Relaxed structures: Pnma SrHfO3(001) on F-43m CdTe(110)

2 cells of SrHfO3(001) on 3 of CdTe(110), with [010] along [1-1-2]; the film is strained by −1.9% and −2.2% in the plane and +1.5% along its normal. The learned potential PET-MAD placed the film on the substrate, for up to three pairs of terminations. DFT then relaxed up to 6 Å on each side of the interface, with the rest of the substrate held and the rest of the film rigid, and the same atoms of each slab alone.

The interface (30 Cd, 28 Hf, 84 O, 28 Sr and 30 Te atoms), relaxed in r2SCAN+rVV10:
200
Lattice="4.6152 6.5269 0 -9.2304 6.5269 0 0 0 56" pbc="T T F"
Te -4.618 5.041 6.766
Te -0.002 5.041 6.766
Te -4.618 11.568 6.766
Cd -2.311 3.733 7.572
Cd 2.304 3.733 7.572
Cd -2.311 10.26 7.572
Cd -4.616 6.459 9.186
Cd -0.001 6.459 9.186
Cd -4.616 12.986 9.186
Te -6.926 8.105 9.314
Te -2.31 8.105 9.314
Te 2.305 8.106 9.314
Cd -2.308 3.264 11.577
Cd 2.308 3.264 11.577
Te -4.615 4.895 11.577
Te 0 4.895 11.577
Cd -2.308 9.79 11.577
Te -4.615 11.422 11.577
Cd 0 0 13.884
Te -2.308 1.632 13.884
Cd -4.615 6.527 13.884
Cd 0 6.527 13.884
Te -6.923 8.159 13.884
Te -2.308 8.159 13.884
Cd -2.308 3.264 16.192
Cd 2.308 3.264 16.192
Te -4.615 4.895 16.192
Te 0 4.895 16.192
Cd -2.308 9.79 16.192
Te -4.615 11.422 16.192
Cd 0 0 18.5
Te -2.308 1.632 18.5
Cd -4.615 6.527 18.5
Cd 0 6.527 18.5
Te -6.923 8.159 18.5
Te -2.308 8.159 18.5
Cd -2.308 3.264 20.807
Cd 2.308 3.263 20.807
Te -4.615 4.895 20.807
Te 0 4.895 20.807
Cd -2.308 9.79 20.807
Te -4.615 11.422 20.807
Cd 0 0 23.115
Te -2.308 1.632 23.115
Cd -4.615 6.527 23.115
Cd 0 6.527 23.115
Te -6.923 8.159 23.115
Te -2.308 8.159 23.115
Cd -2.188 9.999 25.165
Te -4.677 11.28 25.249
Te -4.45 4.923 25.413
Cd -2.221 3.163 25.5
Cd 2.17 3.219 25.479
Te -0.046 4.959 25.544
Cd -4.461 6.883 27.384
Cd -4.533 12.853 27.472
Cd -0.184 6.934 27.649
Te -2.367 8.667 27.553
Te 2.421 7.979 27.78
Te -6.952 8.102 27.794
O -4.727 12.077 29.516
O 0.313 3.381 29.622
O -4.171 6.546 29.593
O -0.216 8.946 29.786
O -0.111 6.213 30.006
Sr 2.402 4.363 30.365
O -4.635 9.396 30.376
Sr 0.043 1.223 30.63
Hf -5.531 7.622 30.6
Hf -0.879 4.422 30.686
Sr -4.544 4.487 30.739
Sr -2.202 7.71 30.662
Hf 1.086 7.852 30.652
Hf -3.519 11.031 30.7
O -6.749 5.989 30.844
O -2.239 2.908 31.015
O 2.385 6.522 31.795
O -2.227 9.862 31.901
O -6.852 8.67 31.98
O -2.1 5.569 32.097
O 0.269 4.109 32.225
O -4.492 7.221 32.238
O 0.151 8.182 32.408
O -4.412 11.56 32.356
O -0.002 1.261 33.148
O -4.495 4.445 33.188
Hf 3.481 6.131 33.528
Sr -6.915 6.182 33.536
Sr -2.321 2.911 33.577
Hf 1.216 2.855 33.555
Hf -3.407 6.126 33.595
Sr 0.083 6.094 33.625
Sr -4.527 9.361 33.568
Hf -1.103 9.387 33.576
O 2.459 4.421 33.976
O -2.279 7.776 34.015
O 2.337 7.231 34.821
O -2.233 10.545 34.84
O -0.223 3.509 34.912
O -4.867 6.734 34.937
O -2.566 5.155 35.2
O -7.182 8.418 35.2
O 0.087 8.919 35.206
O -4.528 12.183 35.206
O -0.017 6.173 36.055
O -4.632 9.436 36.055
Sr -0.039 1.293 36.478
Sr 2.462 4.42 36.507
Hf -1.096 4.488 36.492
Sr -4.654 4.557 36.478
Sr -2.153 7.683 36.507
Hf -5.711 7.752 36.492
Hf 1.212 7.752 36.492
Hf -3.403 11.015 36.492
O -2.18 2.805 36.927
O -6.795 6.069 36.927
O 0.373 3.824 37.786
O 2.335 6.584 37.78
O -4.242 7.087 37.786
O -2.281 9.848 37.78
O -1.935 5.453 38.122
O 0.028 8.219 38.127
O -6.55 8.716 38.122
O -4.587 11.482 38.127
O 0.127 1.174 38.98
O -4.488 4.437 38.98
Sr -2.346 2.926 39.43
Hf 1.212 2.856 39.416
Hf -3.404 6.12 39.416
Sr 0.153 6.052 39.401
Hf 3.519 6.12 39.417
Sr -6.961 6.189 39.43
Sr -4.462 9.315 39.401
Hf -1.096 9.383 39.417
O 2.294 4.539 39.852
O -2.322 7.802 39.852
O -0.256 3.525 40.708
O -4.872 6.789 40.708
O 2.395 7.286 40.703
O -2.221 10.55 40.703
O -2.566 5.155 41.048
O -7.182 8.418 41.048
O 0.087 8.919 41.054
O -4.528 12.183 41.054
O -0.017 6.173 41.903
O -4.632 9.436 41.903
Sr -0.039 1.293 42.326
Hf -1.096 4.488 42.34
Sr -4.654 4.557 42.326
Hf -5.711 7.752 42.34
Hf 1.212 7.752 42.34
Hf -3.403 11.015 42.34
Sr 2.462 4.42 42.355
Sr -2.153 7.683 42.355
O -2.18 2.805 42.775
O -6.795 6.069 42.775
O 0.373 3.824 43.635
O 2.335 6.584 43.628
O -4.242 7.087 43.635
O -2.281 9.848 43.628
O -1.935 5.453 43.97
O 0.028 8.219 43.975
O -6.55 8.716 43.97
O -4.587 11.482 43.975
O 0.042 1.23 44.831
O -4.573 4.494 44.831
Sr -2.264 2.909 45.243
Sr -6.879 6.173 45.243
Hf 1.193 2.867 45.273
Hf -3.423 6.131 45.273
Sr 0.119 6.065 45.304
Hf 3.556 6.097 45.284
Sr -4.497 9.329 45.304
Hf -1.059 9.361 45.284
O 2.334 4.509 45.687
O -2.281 7.772 45.687
O 2.254 7.273 46.422
O -2.362 10.537 46.422
O -2.403 4.962 46.617
O -7.019 8.225 46.617
O -0.06 3.495 46.793
O -4.675 6.758 46.793
O 0.039 8.906 46.976
O -4.576 12.17 46.976
O 0.008 6.159 48.065
Hf 1.414 7.672 48.148
O -4.608 9.422 48.065
Hf -3.201 10.935 48.148
Sr 2.376 4.501 48.191
Hf -1.365 4.615 48.218
Sr -2.24 7.764 48.191
Hf -5.98 7.878 48.218
Sr 0.023 1.289 48.336
Sr -4.592 4.553 48.336
O -2.191 2.831 48.66
O -6.806 6.095 48.66
O 2.685 6.609 49.158
O -1.931 9.873 49.158
O -2.632 5.66 49.25
O -7.247 8.924 49.25

The strained slab of Pnma SrHfO3(001) alone (28 Hf, 84 O and 28 Sr atoms), relaxed in r2SCAN+rVV10:
140
Lattice="4.6152 6.5269 0 -9.2304 6.5269 0 0 0 33.6" pbc="T T F"
O 0.427 3.313 6.987
O -4.189 6.576 6.987
O -0.252 8.876 7.039
O -4.867 12.14 7.039
O 0.012 6.128 7.555
O -4.603 9.392 7.555
Sr 2.401 4.425 7.874
Sr -2.214 7.688 7.874
Sr 0.053 1.199 8.028
Hf -0.839 4.36 8.004
Sr -4.562 4.462 8.028
Hf -5.454 7.624 8.004
Hf 1.014 7.823 8.05
Hf -3.601 11.087 8.05
O -2.216 2.825 8.15
O -6.831 6.088 8.15
O 2.384 6.596 9.231
O -2.231 9.86 9.231
O -2.15 5.496 9.397
O -6.765 8.759 9.397
O 0.158 4 9.629
O -4.457 7.263 9.629
O 0.156 8.221 9.764
O -4.46 11.484 9.764
O 0.096 1.189 10.522
O -4.519 4.452 10.522
Hf 1.226 2.839 10.944
Sr -2.304 2.908 10.909
Hf -3.389 6.103 10.944
Hf 3.49 6.132 10.927
Sr -6.919 6.172 10.909
Hf -1.126 9.395 10.927
Sr 0.086 6.08 10.966
Sr -4.529 9.343 10.966
O 2.379 4.473 11.365
O -2.236 7.737 11.365
O 2.372 7.268 12.2
O -2.243 10.531 12.2
O -0.239 3.466 12.294
O -4.854 6.729 12.294
O -2.562 5.145 12.57
O -7.177 8.408 12.57
O 0.091 8.909 12.575
O -4.524 12.173 12.575
O -0.012 6.163 13.424
O -4.628 9.426 13.424
Sr -0.035 1.283 13.847
Sr -4.65 4.546 13.847
Sr 2.467 4.409 13.876
Hf -1.092 4.478 13.861
Hf -5.707 7.741 13.861
Sr -2.149 7.673 13.876
Hf 1.216 7.741 13.861
Hf -3.399 11.005 13.861
O -2.176 2.795 14.296
O -6.791 6.059 14.296
O 2.339 6.574 15.149
O -2.276 9.837 15.149
O 0.377 3.813 15.156
O -4.238 7.077 15.156
O -1.931 5.443 15.491
O 0.033 8.208 15.496
O -6.546 8.706 15.491
O -4.583 11.472 15.496
O 0.131 1.163 16.35
O -4.484 4.427 16.35
Hf 1.216 2.846 16.786
Sr -2.342 2.915 16.799
Sr 0.157 6.041 16.77
Hf -3.4 6.109 16.786
Hf 3.523 6.11 16.786
Sr -6.957 6.179 16.799
Sr -4.458 9.305 16.77
Hf -1.092 9.373 16.786
O 2.298 4.529 17.221
O -2.317 7.792 17.221
O -0.252 3.515 18.078
O -4.867 6.778 18.078
O 2.399 7.276 18.072
O -2.216 10.539 18.072
O -2.562 5.145 18.418
O -7.177 8.408 18.418
O 0.091 8.909 18.423
O -4.524 12.173 18.423
O -0.012 6.163 19.272
O -4.628 9.426 19.272
Sr -0.035 1.283 19.695
Sr 2.467 4.409 19.724
Sr -4.65 4.546 19.695
Hf -1.092 4.478 19.709
Hf -5.707 7.741 19.709
Sr -2.149 7.673 19.724
Hf 1.216 7.741 19.709
Hf -3.399 11.005 19.709
O -2.176 2.795 20.144
O -6.791 6.059 20.144
O 0.377 3.813 21.004
O 2.339 6.574 20.997
O -4.238 7.077 21.004
O -2.276 9.837 20.997
O -1.931 5.443 21.339
O 0.033 8.208 21.344
O -6.546 8.706 21.339
O -4.583 11.472 21.344
O 0.047 1.22 22.201
O -4.569 4.483 22.201
Sr -2.26 2.899 22.612
Hf 1.197 2.857 22.642
Hf -3.418 6.121 22.642
Sr -6.875 6.162 22.612
Sr 0.123 6.055 22.673
Hf 3.561 6.087 22.653
Sr -4.492 9.318 22.673
Hf -1.055 9.35 22.653
O 2.338 4.498 23.056
O -2.277 7.762 23.056
O 2.258 7.263 23.791
O -2.357 10.526 23.791
O -2.399 4.951 23.987
O -7.014 8.215 23.987
O -0.056 3.485 24.162
O -4.671 6.748 24.162
O 0.043 8.896 24.345
O -4.572 12.159 24.345
O 0.012 6.149 25.434
O -4.603 9.412 25.434
Hf 1.419 7.661 25.517
Hf -3.196 10.925 25.517
Sr 2.38 4.49 25.56
Hf -1.361 4.605 25.587
Sr -2.235 7.754 25.56
Hf -5.976 7.868 25.587
Sr 0.028 1.279 25.705
Sr -4.588 4.542 25.705
O -2.187 2.821 26.029
O -6.802 6.085 26.029
O 2.689 6.599 26.527
O -1.926 9.863 26.527
O -2.628 5.65 26.62
O -7.243 8.914 26.62

The interface (30 Cd, 28 Hf, 84 O, 28 Sr and 30 Te atoms), relaxed in r2SCAN+rVV10:
200
Lattice="4.6152 6.5269 0 -9.2304 6.5269 0 0 0 56" pbc="T T F"
Te -4.618 5.041 6.727
Te -0.002 5.041 6.727
Te -4.618 11.568 6.727
Cd -2.311 3.733 7.533
Cd 2.304 3.733 7.533
Cd -2.311 10.26 7.533
Cd -4.616 6.459 9.147
Cd -0.001 6.459 9.147
Cd -4.616 12.986 9.147
Te -6.926 8.105 9.275
Te -2.31 8.105 9.275
Te 2.305 8.106 9.275
Cd -2.308 3.264 11.538
Cd 2.308 3.264 11.538
Te -4.615 4.895 11.538
Te 0 4.895 11.538
Cd -2.308 9.79 11.538
Te -4.615 11.422 11.538
Cd 0 0 13.845
Te -2.308 1.632 13.845
Cd -4.615 6.527 13.845
Cd 0 6.527 13.845
Te -6.923 8.159 13.845
Te -2.308 8.159 13.845
Cd -2.308 3.264 16.153
Cd 2.308 3.264 16.153
Te -4.615 4.895 16.153
Te 0 4.895 16.153
Cd -2.308 9.79 16.153
Te -4.615 11.422 16.153
Cd 0 0 18.461
Te -2.308 1.632 18.461
Cd -4.615 6.527 18.461
Cd 0 6.527 18.461
Te -6.923 8.159 18.461
Te -2.308 8.159 18.461
Cd -2.308 3.264 20.768
Cd 2.308 3.263 20.768
Te -4.615 4.895 20.768
Te 0 4.895 20.768
Cd -2.308 9.79 20.768
Te -4.615 11.422 20.768
Cd 0 0 23.076
Te -2.308 1.632 23.076
Cd -4.615 6.527 23.076
Cd 0 6.527 23.076
Te -6.923 8.159 23.076
Te -2.308 8.159 23.076
Cd -2.451 10.056 25.128
Cd -2.237 3.327 25.308
Te -4.584 4.832 25.272
Te -4.809 11.524 25.444
Te 0.125 4.851 25.472
Cd -6.822 9.512 25.615
Cd -0.186 7.059 27.194
Te -2.468 8.508 27.381
Cd -4.164 6.36 27.544
Cd -0.212 0.274 27.635
Te -2.5 1.995 27.805
Te -6.716 7.676 27.791
O -3.414 6.158 29.656
O 3.751 6.351 29.693
O 1.105 3.209 29.964
O -1.005 9.813 29.95
O -0.512 6.838 30.191
O -5.124 10.079 30.376
Sr 1.557 5.461 30.525
Sr -3.081 8.618 30.61
Sr -0.822 2.098 30.789
Sr -5.457 5.477 30.806
Hf -1.949 5.473 30.817
Hf 0.297 8.706 30.783
Hf -6.652 8.776 30.754
Hf -4.303 11.867 30.915
O -2.851 3.635 31.045
O -7.577 6.907 31.046
O 1.657 7.474 32.024
O -5.072 7.825 32.043
O -2.946 10.743 32.048
O -0.43 4.675 32.082
O -2.628 6.36 32.399
O 3.928 5.738 32.513
O -0.603 8.983 32.54
O 2.006 2.942 32.556
O -0.595 2.001 33.267
O -5.144 5.225 33.258
Sr -3.067 3.749 33.687
Hf 0.463 3.717 33.677
Sr -0.578 6.864 33.734
Hf -4.182 6.981 33.68
Hf 2.739 6.986 33.701
Sr -7.699 7.064 33.7
Sr -5.196 10.117 33.741
Hf -1.827 10.221 33.697
O -3.066 8.645 34.125
O 1.542 5.392 34.152
O -1.001 4.352 35.005
O -5.616 7.623 34.993
O 1.656 8.14 34.991
O -2.94 11.399 34.987
O 1.305 2.739 35.334
O -3.31 6.003 35.334
O 3.959 6.504 35.34
O -0.657 9.767 35.34
O -0.76 7.021 36.189
O -5.375 10.284 36.189
Sr -0.783 2.141 36.612
Hf -1.84 5.336 36.626
Sr 1.719 5.268 36.641
Sr -5.398 5.405 36.612
Sr -2.897 8.531 36.641
Hf -6.455 8.6 36.626
Hf 0.468 8.6 36.626
Hf -4.147 11.863 36.626
O -2.924 3.653 37.061
O -7.539 6.917 37.061
O -0.371 4.672 37.92
O 1.591 7.432 37.914
O -4.986 7.935 37.92
O -3.024 10.696 37.914
O 1.936 3.037 38.256
O 3.9 5.803 38.261
O -2.679 6.301 38.256
O -0.715 9.067 38.261
O -0.617 2.022 39.114
O -5.232 5.285 39.114
Sr -0.59 6.9 39.534
Sr -5.206 10.163 39.534
Hf 0.468 3.704 39.55
Sr -3.09 3.774 39.564
Sr -7.705 7.037 39.564
Hf -4.147 6.968 39.55
Hf 2.775 6.968 39.55
Hf -1.84 10.231 39.55
O 1.55 5.387 39.986
O -3.065 8.65 39.986
O -1 4.373 40.842
O -5.615 7.637 40.842
O 1.651 8.134 40.837
O -2.964 11.398 40.837
O 1.305 2.739 41.182
O -3.31 6.003 41.182
O 3.959 6.504 41.188
O -0.657 9.767 41.188
O -0.76 7.021 42.037
O -5.375 10.284 42.037
Sr -0.783 2.141 42.46
Hf -1.84 5.336 42.474
Sr 1.719 5.268 42.489
Sr -5.398 5.405 42.46
Sr -2.897 8.531 42.489
Hf -6.455 8.6 42.474
Hf 0.468 8.6 42.474
Hf -4.147 11.863 42.474
O -2.924 3.653 42.909
O -7.539 6.917 42.909
O -0.371 4.672 43.768
O 1.591 7.432 43.762
O -4.986 7.935 43.768
O -3.024 10.696 43.762
O 1.936 3.037 44.104
O 3.9 5.803 44.109
O -2.679 6.301 44.104
O -0.715 9.067 44.109
O -0.624 2.028 44.994
O -5.239 5.292 44.994
Hf 0.496 3.693 45.424
Sr -3.103 3.784 45.365
Sr -0.6 6.905 45.411
Hf 2.796 6.945 45.423
Sr -7.718 7.048 45.365
Hf -4.119 6.956 45.424
Sr -5.215 10.169 45.411
Hf -1.819 10.208 45.423
O 1.488 5.431 45.846
O -3.128 8.694 45.846
O -1.069 4.457 46.579
O -5.684 7.721 46.579
O 1.549 8.166 46.574
O -3.066 11.43 46.574
O 1.378 2.828 47.048
O -3.237 6.092 47.048
O 3.903 6.407 47.051
O -0.713 9.67 47.051
Hf -1.683 5.161 48.302
O -0.83 7.072 48.33
Hf -6.298 8.424 48.302
Hf 0.686 8.515 48.299
O -5.445 10.336 48.33
Hf -3.929 11.778 48.299
Sr 1.739 5.259 48.354
Sr -2.876 8.522 48.354
Sr -0.585 2.006 48.489
Sr -5.2 5.269 48.489
O -3.184 3.842 48.807
O -7.799 7.105 48.807
O -0.26 4.282 49.26
O -4.875 7.545 49.26
O 1.992 7.469 49.258
O -2.623 10.732 49.258

The strained slab of Pnma SrHfO3(001) alone (28 Hf, 84 O and 28 Sr atoms), relaxed in r2SCAN+rVV10:
140
Lattice="4.6152 6.5269 0 -9.2304 6.5269 0 0 0 33.6" pbc="T T F"
O 1.207 3.131 7.092
O -3.408 6.395 7.092
O 3.569 6.471 7.093
O -1.047 9.734 7.093
O -0.491 6.837 7.539
O -5.107 10.1 7.54
Sr 1.52 5.415 7.846
Sr -3.095 8.678 7.849
Sr -0.803 2.162 7.993
O -2.861 3.617 8.034
Sr -5.418 5.425 7.993
O -7.476 6.88 8.032
Hf -1.99 5.519 8.055
Hf 0.251 8.689 8.056
Hf -6.605 8.783 8.055
Hf -4.364 11.953 8.056
O -0.448 4.594 9.309
O 1.638 7.543 9.308
O -5.064 7.856 9.309
O -2.977 10.807 9.309
O 2.006 2.972 9.768
O 3.986 5.772 9.769
O -2.609 6.237 9.767
O -0.632 9.033 9.769
O -0.548 1.981 10.493
O -5.162 5.243 10.492
Hf 0.442 3.72 10.934
Sr -3.08 3.773 10.943
Sr -7.697 7.037 10.944
Hf -4.174 6.983 10.935
Hf 2.757 6.997 10.935
Hf -1.858 10.26 10.935
Sr -0.569 6.891 10.985
Sr -5.184 10.156 10.985
O 1.553 5.391 11.361
O -3.064 8.655 11.361
O -1.006 4.358 12.247
O -5.621 7.62 12.248
O 1.669 8.15 12.243
O -2.946 11.413 12.243
O 1.301 2.747 12.584
O -3.314 6.011 12.584
O 3.955 6.512 12.59
O -0.66 9.775 12.59
O -0.764 7.029 13.439
O -5.379 10.292 13.439
Sr -0.786 2.149 13.862
Hf -1.844 5.344 13.876
Sr 1.715 5.275 13.891
Sr -5.402 5.412 13.862
Sr -2.9 8.539 13.891
Hf -6.459 8.607 13.876
Hf 0.464 8.607 13.876
Hf -4.151 11.871 13.876
O -2.928 3.661 14.311
O -7.543 6.925 14.311
O -0.374 4.679 15.17
O 1.587 7.44 15.164
O -4.99 7.943 15.17
O -3.028 10.703 15.164
O 1.933 3.045 15.506
O 3.896 5.811 15.511
O -2.683 6.309 15.506
O -0.719 9.074 15.511
O -0.62 2.029 16.364
O -5.236 5.293 16.364
Hf 0.464 3.712 16.8
Sr -3.094 3.781 16.814
Sr -0.594 6.907 16.784
Sr -7.709 7.045 16.814
Hf -4.151 6.975 16.8
Hf 2.772 6.976 16.8
Sr -5.209 10.171 16.784
Hf -1.844 10.239 16.8
O 1.546 5.395 17.236
O -3.069 8.658 17.236
O -1.004 4.381 18.092
O -5.619 7.644 18.092
O 1.647 8.142 18.087
O -2.968 11.405 18.087
O 1.301 2.747 18.433
O -3.314 6.011 18.433
O 3.955 6.512 18.438
O -0.66 9.775 18.438
O -0.764 7.029 19.287
O -5.379 10.292 19.287
Sr -0.786 2.149 19.71
Hf -1.844 5.344 19.724
Sr 1.715 5.275 19.739
Sr -5.402 5.412 19.71
Sr -2.9 8.539 19.739
Hf -6.459 8.607 19.724
Hf 0.464 8.607 19.724
Hf -4.151 11.871 19.724
O -2.928 3.661 20.159
O -7.543 6.925 20.159
O -0.374 4.679 21.018
O 1.587 7.44 21.012
O -4.99 7.943 21.018
O -3.028 10.703 21.012
O 1.933 3.045 21.354
O 3.896 5.811 21.359
O -2.683 6.309 21.354
O -0.719 9.074 21.359
O -0.627 2.036 22.244
O -5.243 5.3 22.244
Sr -3.107 3.792 22.615
Sr -7.722 7.056 22.615
Hf 0.493 3.701 22.674
Sr -0.604 6.913 22.661
Hf -4.122 6.964 22.674
Hf 2.792 6.953 22.673
Sr -5.219 10.176 22.661
Hf -1.823 10.216 22.673
O 1.484 5.439 23.096
O -3.131 8.702 23.096
O -1.072 4.465 23.829
O -5.688 7.729 23.829
O 1.546 8.174 23.824
O -3.07 11.437 23.824
O 1.374 2.836 24.298
O -3.241 6.099 24.298
O 3.899 6.415 24.301
O -0.716 9.678 24.301
Hf 0.683 8.522 25.549
Hf -3.933 11.786 25.549
Hf -1.687 5.169 25.552
Sr 1.735 5.267 25.604
O -0.834 7.08 25.58
Hf -6.302 8.432 25.552
Sr -2.88 8.53 25.604
O -5.449 10.344 25.58
Sr -0.589 2.013 25.739
Sr -5.204 5.277 25.739
O -3.188 3.849 26.058
O -7.803 7.113 26.058
O -0.264 4.289 26.51
O 1.988 7.476 26.508
O -4.879 7.553 26.51
O -2.627 10.74 26.508
